Relaxed structures: P42/mnm MgF2(100) on Fm-3m CdO(100)

3 cells of MgF2(100) on 4 of CdO(100), with [010] along [001]; the film is strained by +3.6% and +2.6% in the plane and −3.2% along its normal. The learned potential PET-MAD placed the film on the substrate, for up to three pairs of terminations. DFT then relaxed up to 6 Å on each side of the interface, with the rest of the substrate held and the rest of the film rigid, and the same atoms of each slab alone.

The interface (40 Cd, 48 F, 24 Mg and 40 O atoms), relaxed in r2SCAN+rVV10:
152
Lattice="3.3274 3.3274 0 -6.6548 6.6548 0 0 0 53.76" pbc="T T F"
O 0 3.326 6.503
O 3.327 3.326 6.503
Cd -1.663 4.989 6.51
Cd 1.665 4.989 6.51
O -3.328 6.654 6.503
O 0 6.654 6.503
Cd -4.99 8.317 6.51
Cd -1.663 8.317 6.51
O 1.66 1.662 8.847
Cd -0.003 3.325 8.834
Cd 3.325 3.325 8.834
O -1.668 4.989 8.847
O 1.66 4.989 8.847
Cd -3.33 6.652 8.834
Cd -0.003 6.652 8.834
O -1.668 8.317 8.847
O 0 0 11.175
Cd -1.664 1.664 11.175
Cd 1.664 1.664 11.175
O -3.327 3.327 11.175
O 0 3.327 11.175
Cd -4.991 4.991 11.175
Cd -1.664 4.991 11.175
O -3.327 6.655 11.175
Cd 0 0 13.528
O -1.664 1.664 13.528
O 1.664 1.664 13.528
Cd -3.327 3.327 13.528
Cd 0 3.327 13.528
O -4.991 4.991 13.528
O -1.664 4.991 13.528
Cd -3.327 6.655 13.528
O 0 0 15.88
Cd -1.664 1.664 15.88
Cd 1.664 1.664 15.88
O -3.327 3.327 15.88
O 0 3.327 15.88
Cd -4.991 4.991 15.88
Cd -1.664 4.991 15.88
O -3.327 6.655 15.88
Cd 0 0 18.233
O -1.664 1.664 18.233
O 1.664 1.664 18.233
Cd -3.327 3.327 18.233
Cd 0 3.327 18.233
O -4.991 4.991 18.233
O -1.664 4.991 18.233
Cd -3.327 6.655 18.233
O 0 0 20.586
Cd -1.664 1.664 20.586
Cd 1.664 1.664 20.586
O -3.327 3.327 20.586
O 0 3.327 20.586
Cd -4.991 4.991 20.586
Cd -1.664 4.991 20.586
O -3.327 6.655 20.586
Cd 0 0 22.939
O -1.664 1.664 22.939
O 1.664 1.664 22.939
Cd -3.327 3.327 22.939
Cd 0 3.327 22.939
O -4.991 4.991 22.939
O -1.664 4.991 22.939
Cd -3.327 6.655 22.939
O -3.308 3.345 25.25
O 0.006 0.005 25.323
O 0.043 3.264 25.276
Cd -1.648 5.005 25.278
Cd 1.65 4.991 25.263
O -3.389 6.696 25.275
Cd -4.986 8.322 25.262
Cd -1.663 8.303 25.263
O -1.608 5.043 27.55
O 1.633 4.953 27.514
O -1.7 8.285 27.512
Cd -0.003 3.297 27.601
Cd -3.353 6.649 27.6
Cd -3.289 3.363 27.654
Cd -6.643 6.665 27.656
O -4.915 8.39 28.133
F -0.312 2.144 29.824
F -4.481 6.331 29.818
F -2.491 4.142 29.984
Mg -5.153 8.14 30.262
Mg -0.772 3.692 30.812
Mg -2.939 5.862 30.811
F 1.159 3.392 31.335
F -3.238 7.792 31.338
F -1.06 5.571 31.444
F -6.086 7.2 31.913
F -1.688 2.75 32.182
F -3.882 4.944 32.18
Mg 2.12 4.255 32.823
Mg -2.376 8.752 32.824
Mg -0.159 6.473 32.956
F 0.279 4.664 33.72
F -1.966 6.91 33.721
F -4.13 9.156 33.711
F -0.244 1.921 34.248
F -4.71 6.388 34.248
F -2.485 4.147 34.304
Mg -0.71 3.704 35.121
Mg -2.928 5.922 35.121
Mg -5.147 8.14 35.121
F 1.045 3.237 36
F -1.173 5.455 36
F -3.391 7.673 36
F -1.73 2.683 36.459
F -3.949 4.901 36.459
F -6.167 7.119 36.459
Mg 2.062 4.259 37.34
Mg -0.157 6.478 37.34
Mg -2.375 8.696 37.34
F 0.307 4.725 38.22
F -1.912 6.944 38.22
F -4.13 9.162 38.22
F -0.245 1.953 38.677
F -2.464 4.171 38.677
F -4.682 6.389 38.677
Mg -0.71 3.704 39.56
Mg -2.928 5.922 39.56
Mg -5.147 8.14 39.56
F 1.045 3.237 40.439
F -1.173 5.455 40.439
F -3.391 7.673 40.439
F -1.73 2.683 40.898
F -3.949 4.901 40.898
F -6.167 7.119 40.898
Mg 2.062 4.259 41.779
Mg -0.157 6.478 41.779
Mg -2.375 8.696 41.779
F 0.307 4.722 42.669
F -1.911 6.94 42.669
F -4.129 9.159 42.669
F -0.251 1.946 43.134
F -2.469 4.164 43.134
F -4.687 6.382 43.134
Mg -0.713 3.702 44.018
Mg -2.931 5.92 44.018
Mg -5.149 8.138 44.018
F 1.054 3.248 44.902
F -1.165 5.467 44.902
F -3.383 7.685 44.902
F -1.669 2.746 45.439
F -3.888 4.965 45.439
F -6.106 7.183 45.439
Mg 2.012 4.207 46.294
Mg -0.206 6.425 46.294
Mg -2.425 8.643 46.294
F 0.505 4.917 47.256
F -1.714 7.135 47.256
F -3.932 9.354 47.256

The strained slab of P42/mnm MgF2(100) alone (48 F and 24 Mg atoms), relaxed in r2SCAN+rVV10:
72
Lattice="3.3274 3.3274 0 -6.6548 6.6548 0 0 0 30.72" pbc="T T F"
F -0.054 2.138 6.577
F -2.272 4.356 6.577
F -4.491 6.574 6.577
Mg -0.756 3.654 7.52
Mg -2.974 5.872 7.52
Mg -5.192 8.091 7.52
F 1.114 3.306 8.374
F -1.104 5.524 8.374
F -3.322 7.742 8.375
F -1.711 2.699 8.917
F -3.929 4.918 8.917
F -6.147 7.136 8.917
Mg 2.07 4.261 9.79
Mg -0.149 6.48 9.79
Mg -2.367 8.698 9.79
F 0.313 4.723 10.677
F -1.905 6.941 10.676
F -4.123 9.16 10.676
F -0.239 1.953 11.142
F -2.457 4.172 11.142
F -4.676 6.39 11.142
Mg -0.704 3.707 12.032
Mg -2.922 5.925 12.032
Mg -5.141 8.143 12.032
F 1.051 3.24 12.912
F -1.167 5.458 12.912
F -3.385 7.677 12.912
F -1.724 2.686 13.37
F -3.943 4.904 13.37
F -6.161 7.123 13.37
Mg 2.068 4.263 14.251
Mg -0.151 6.481 14.251
Mg -2.369 8.699 14.251
F 0.313 4.729 15.132
F -1.906 6.947 15.132
F -4.124 9.165 15.132
F -0.239 1.956 15.588
F -2.458 4.174 15.588
F -4.676 6.393 15.588
Mg -0.704 3.707 16.471
Mg -2.922 5.925 16.471
Mg -5.141 8.143 16.471
F 1.051 3.24 17.35
F -1.167 5.458 17.35
F -3.385 7.677 17.35
F -1.724 2.686 17.809
F -3.943 4.904 17.809
F -6.161 7.123 17.809
Mg 2.068 4.263 18.69
Mg -0.151 6.481 18.69
Mg -2.369 8.699 18.69
F 0.313 4.725 19.58
F -1.905 6.944 19.58
F -4.123 9.162 19.58
F -0.245 1.949 20.045
F -2.463 4.168 20.045
F -4.681 6.386 20.045
Mg -0.707 3.705 20.929
Mg -2.925 5.923 20.929
Mg -5.143 8.142 20.929
F 1.06 3.252 21.813
F -1.159 5.47 21.813
F -3.377 7.688 21.813
F -1.663 2.75 22.35
F -3.882 4.968 22.35
F -6.1 7.186 22.35
Mg 2.018 4.21 23.205
Mg -0.2 6.428 23.205
Mg -2.419 8.647 23.205
F 0.511 4.921 24.167
F -1.708 7.139 24.167
F -3.926 9.357 24.167
